Relaxed structures: CuC2N3

The amount of Sc in CuC2N3 was varied, by putting it in place of one Cu atom in cells of 36 and 24 atoms. In each cell the atoms and the lattice relaxed.

Sc substituting for Cu in CuC2N3 (Cmcm), 16.7% Sc, relaxed in r2SCAN+D3(BJ):
{"group": "C2/m", "cell": {"a": 5.558, "b": 9.8, "c": 15.366, "beta": 96.7}, "sites": [["C", "4i", 0.2092, 0.5, 0.6666], ["C", "4i", 0.2198, 0, 0.1827], ["C", "8j", 0.201, 0.3341, 0.1874], ["C", "8j", 0.2378, 0.1575, 0.6582], ["Cu", "2a", 0, 0, 0], ["Cu", "4g", 0, 0.3324, 0], ["Cu", "4h", 0, 0.3214, 0.5], ["N", "4i", 0.134, 0, 0.1101], ["N", "4i", 0.1485, 0.5, 0.7431], ["N", "4i", 0.2346, 0.5, 0.5911], ["N", "8j", 0.1323, 0.3326, 0.1125], ["N", "8j", 0.1828, 0.1741, 0.7353], ["N", "8j", 0.2234, 0.1583, 0.5789], ["Sc", "2c", 0, 0, 0.5]]}

Sc substituting for Cu in CuC2N3 (Cmcm), 16.7% Sc, relaxed in rVV10:
{"group": "C2/m", "cell": {"a": 5.625, "b": 10.099, "c": 15.593, "beta": 96.88}, "sites": [["C", "4i", 0.2111, 0, 0.1822], ["C", "4i", 0.2243, 0.5, 0.6692], ["C", "8j", 0.1863, 0.3327, 0.1886], ["C", "8j", 0.248, 0.3427, 0.3423], ["Cu", "2a", 0, 0, 0], ["Cu", "4g", 0, 0.3308, 0], ["Cu", "4h", 0, 0.3392, 0.5], ["N", "4i", 0.1227, 0, 0.1105], ["N", "4i", 0.1562, 0.5, 0.7441], ["N", "4i", 0.246, 0, 0.4052], ["N", "8j", 0.1204, 0.3319, 0.1138], ["N", "8j", 0.1998, 0.1771, 0.7342], ["N", "8j", 0.2372, 0.1527, 0.5791], ["Sc", "2c", 0, 0, 0.5]]}

Sc substituting for Cu in CuC2N3 (Cmcm), 16.7% Sc, relaxed in HSE06+D3(BJ):
{"group": "C2/m", "cell": {"a": 5.597, "b": 10.07, "c": 15.326, "beta": 95.81}, "sites": [["C", "4i", 0.211, 0.5, 0.6711], ["C", "4i", 0.2328, 0, 0.1801], ["C", "8j", 0.2029, 0.3322, 0.1875], ["C", "8j", 0.2349, 0.1581, 0.6579], ["Cu", "2a", 0, 0, 0], ["Cu", "4g", 0, 0.3295, 0], ["Cu", "4h", 0, 0.3415, 0.5], ["N", "4i", 0.1369, 0.5, 0.7461], ["N", "4i", 0.1406, 0, 0.1094], ["N", "4i", 0.2443, 0, 0.4022], ["N", "8j", 0.1343, 0.3315, 0.1133], ["N", "8j", 0.1851, 0.1765, 0.7353], ["N", "8j", 0.2292, 0.1514, 0.5796], ["Sc", "2c", 0, 0, 0.5]]}

Sc substituting for Cu in CuC2N3 (Cmcm), 25% Sc, relaxed in r2SCAN+D3(BJ):
{"group": "C2/m", "cell": {"a": 30.826, "b": 3.317, "c": 5.549, "beta": 93.67}, "sites": [["C", "4i", 0.0747, 0, 0.289], ["C", "4i", 0.0892, 0.5, 0.8468], ["C", "4i", 0.1503, 0, 0.3567], ["C", "4i", 0.1648, 0.5, 0.8576], ["Cu", "2a", 0, 0, 0], ["Cu", "4i", 0.2441, 0, 0.2798], ["N", "4i", 0.0343, 0, 0.3083], ["N", "4i", 0.0522, 0.5, 0.7763], ["N", "4i", 0.111, 0, 0.4199], ["N", "4i", 0.1273, 0.5, 0.9438], ["N", "4i", 0.1877, 0, 0.3355], ["N", "4i", 0.2014, 0.5, 0.8154], ["Sc", "2d", 0, 0.5, 0.5]]}

Sc substituting for Cu in CuC2N3 (Cmcm), 25% Sc, relaxed in rVV10:
{"group": "C2/m", "cell": {"a": 31.34, "b": 3.363, "c": 5.603, "beta": 92.86}, "sites": [["C", "4i", 0.0743, 0, 0.286], ["C", "4i", 0.09, 0.5, 0.8317], ["C", "4i", 0.1497, 0, 0.3412], ["C", "4i", 0.1649, 0.5, 0.8463], ["Cu", "2a", 0, 0, 0], ["Cu", "4i", 0.2435, 0, 0.2758], ["N", "4i", 0.0343, 0, 0.3015], ["N", "4i", 0.0537, 0.5, 0.7593], ["N", "4i", 0.1107, 0, 0.4061], ["N", "4i", 0.1274, 0.5, 0.9323], ["N", "4i", 0.187, 0, 0.3227], ["N", "4i", 0.2013, 0.5, 0.8051], ["Sc", "2d", 0, 0.5, 0.5]]}

Sc substituting for Cu in CuC2N3 (Cmcm), 25% Sc, relaxed in HSE06+D3(BJ):
{"group": "C2/m", "cell": {"a": 30.751, "b": 3.334, "c": 5.63, "beta": 94.04}, "sites": [["C", "4i", 0.0742, 0, 0.2933], ["C", "4i", 0.0893, 0.5, 0.8477], ["C", "4i", 0.1499, 0, 0.3584], ["C", "4i", 0.1648, 0.5, 0.864], ["Cu", "2a", 0, 0, 0], ["Cu", "4i", 0.2436, 0, 0.2689], ["N", "4i", 0.0339, 0, 0.311], ["N", "4i", 0.0529, 0.5, 0.771], ["N", "4i", 0.1106, 0, 0.4214], ["N", "4i", 0.1273, 0.5, 0.9481], ["N", "4i", 0.1871, 0, 0.3356], ["N", "4i", 0.2009, 0.5, 0.8182], ["Sc", "2d", 0, 0.5, 0.5]]}
